Relaxed structures: Zn0.4375Mg0.5625S/GaP on Zn0.4375Mg0.5625S(110)

Each layer is strained to the substrate's lattice, and an alloy is one quasirandom cell.

Bulk Zn0.4375Mg0.5625S, strained in its (110) plane (9 Mg, 16 S and 7 Zn atoms), relaxed in r2SCAN+rVV10:
32
Lattice="7.8149 0 0 0 11.052 0 0 0 7.8189" pbc="T T T"
S 1.901 4.161 1.045
S 5.91 4.238 0.958
Zn 0.025 5.565 1.002
Mg 3.88 5.582 0.996
S 1.949 9.674 0.981
S 5.862 9.735 1.047
Zn 0.016 11.022 1.004
Zn 3.886 11.023 1.001
S 0.06 1.365 2.879
S 3.852 1.376 2.873
Zn 1.949 2.741 2.905
Mg 5.874 2.761 2.878
S -0.001 6.978 2.87
S 3.905 7.035 2.924
Zn 1.94 8.311 2.899
Zn 5.871 8.318 2.906
S 1.964 4.067 4.84
S 5.869 9.613 4.84
S 5.851 4.153 4.87
Mg 0.028 5.537 4.858
Mg 3.879 5.579 4.872
S 1.944 9.549 4.888
Mg 0.024 11.003 4.86
Mg 3.882 11.002 4.861
S 3.909 1.304 6.897
S 7.805 1.286 6.892
Mg 1.936 2.722 6.89
Mg 5.871 2.751 6.851
S 0.072 6.902 6.898
S 3.852 6.976 6.851
Zn 1.942 8.308 6.879
Mg 5.888 8.299 6.887

Bulk GaP, strained in its (110) plane (GaP), relaxed in r2SCAN+rVV10:
{"group": "Imm2", "cell": {"a": 3.812, "b": 3.907, "c": 5.526}, "sites": [["Ga", "2b", 0, 0.5, 0.2515], ["P", "2a", 0, 0, 0.4985]]}

A superlattice of the two layers (32 Ga, 18 Mg, 32 P, 32 S and 14 Zn atoms), relaxed in r2SCAN:
128
Lattice="7.8149 0 0 0 11.052 0 0 0 30.8866" pbc="T T T"
S 5.927 4.11 0.949
Zn 0.009 5.552 0.92
Zn 0.009 11.03 0.926
Zn 3.898 11.035 0.931
S 1.88 4.06 1.015
Mg 3.892 5.469 0.987
S 1.954 9.634 1.003
S 5.861 9.651 0.991
S 0.056 1.25 2.901
S 3.856 1.276 2.897
Zn 1.942 2.62 2.886
Mg 5.879 2.632 2.886
S 3.907 6.912 2.923
S 7.814 6.874 2.87
Zn 1.945 8.198 2.887
Zn 5.868 8.204 2.853
S 1.956 3.974 4.802
Mg 0.024 5.446 4.846
S 5.864 9.501 4.792
S 5.861 4.043 4.857
Mg 3.886 5.451 4.86
S 1.948 9.438 4.875
Mg 0.021 10.883 4.859
Mg 3.885 10.888 4.855
Mg 1.941 2.618 6.836
Mg 5.873 2.633 6.837
S 3.858 6.844 6.841
Mg 5.876 8.192 6.837
S 3.91 1.2 6.873
S 7.812 1.18 6.873
S 0.062 6.799 6.876
Zn 1.95 8.181 6.852
S 1.9 4.044 8.809
S 5.913 4.112 8.758
Mg 3.886 5.45 8.807
Zn 0.02 5.45 8.785
S 1.956 9.556 8.765
S 5.861 9.616 8.815
Zn 0.019 10.902 8.793
Zn 3.89 10.91 8.786
S 0.059 1.237 10.679
S 3.855 1.26 10.664
Zn 1.946 2.621 10.662
Mg 5.878 2.636 10.673
S 0.002 6.865 10.652
S 3.91 6.905 10.736
Zn 1.949 8.191 10.675
Zn 5.87 8.195 10.667
S 1.955 3.977 12.572
S 5.862 4.05 12.643
Mg 0.027 5.448 12.645
S 5.867 9.496 12.599
Mg 3.882 10.875 12.64
Mg 3.881 5.447 12.684
S 1.95 9.422 12.667
Mg 0.027 10.877 12.661
Mg 1.956 2.694 14.637
S 0 1.239 14.666
S 3.908 1.231 14.655
Mg 5.859 2.7 14.657
S 0.068 6.824 14.686
S 3.84 6.831 14.708
Mg 5.864 8.206 14.653
Zn 1.952 8.272 14.734
P 1.954 4.237 16.61
P 5.86 4.261 16.606
P 1.952 9.725 16.575
P 5.861 9.756 16.612
Ga 0 0.001 16.692
Ga 3.906 0 16.688
Ga 0.011 5.555 16.698
Ga 3.895 5.557 16.704
P 0.003 1.511 18.505
P 3.903 1.51 18.502
Ga 1.953 2.881 18.523
Ga 5.861 2.882 18.508
P 3.908 7.045 18.526
P 7.813 7.043 18.522
Ga 1.953 8.398 18.522
Ga 5.861 8.409 18.532
Ga 3.908 0.113 20.42
Ga 7.813 0.114 20.42
P 1.953 4.266 20.44
P 5.86 4.261 20.433
Ga 3.908 5.631 20.425
Ga 7.813 5.63 20.425
P 1.953 9.802 20.426
P 5.861 9.799 20.441
P -0.001 1.508 22.33
P 3.906 1.507 22.332
Ga 1.953 2.873 22.346
Ga 5.86 2.872 22.34
P 3.907 7.035 22.327
P 7.814 7.034 22.331
Ga 1.952 8.401 22.332
Ga 5.861 8.401 22.344
Ga 0 0.109 24.237
Ga 3.906 0.108 24.24
P 5.86 4.274 24.243
Ga 0 5.637 24.24
Ga 3.906 5.638 24.231
P 1.952 9.794 24.246
P 1.953 4.272 24.252
P 5.861 9.795 24.253
P 3.907 1.507 26.147
P 7.814 1.514 26.138
Ga 5.858 2.876 26.148
P 3.906 7.024 26.137
Ga 1.955 2.875 26.16
P 0 7.026 26.15
Ga 1.954 8.392 26.153
Ga 5.859 8.391 26.157
Ga 7.814 0.111 28.035
Ga 3.907 0.112 28.057
P 1.954 4.264 28.085
P 5.859 4.266 28.066
Ga 0 5.634 28.064
Ga 3.906 5.646 28.056
P 1.949 9.805 28.058
P 5.865 9.802 28.06
Ga 1.939 2.767 29.917
Ga 5.872 2.772 29.892
P 3.906 7.032 29.947
Ga 1.954 8.335 29.9
Ga 5.862 8.334 29.904
P 7.812 1.428 29.979
P 3.907 1.451 29.996
P 0.004 7.001 29.98
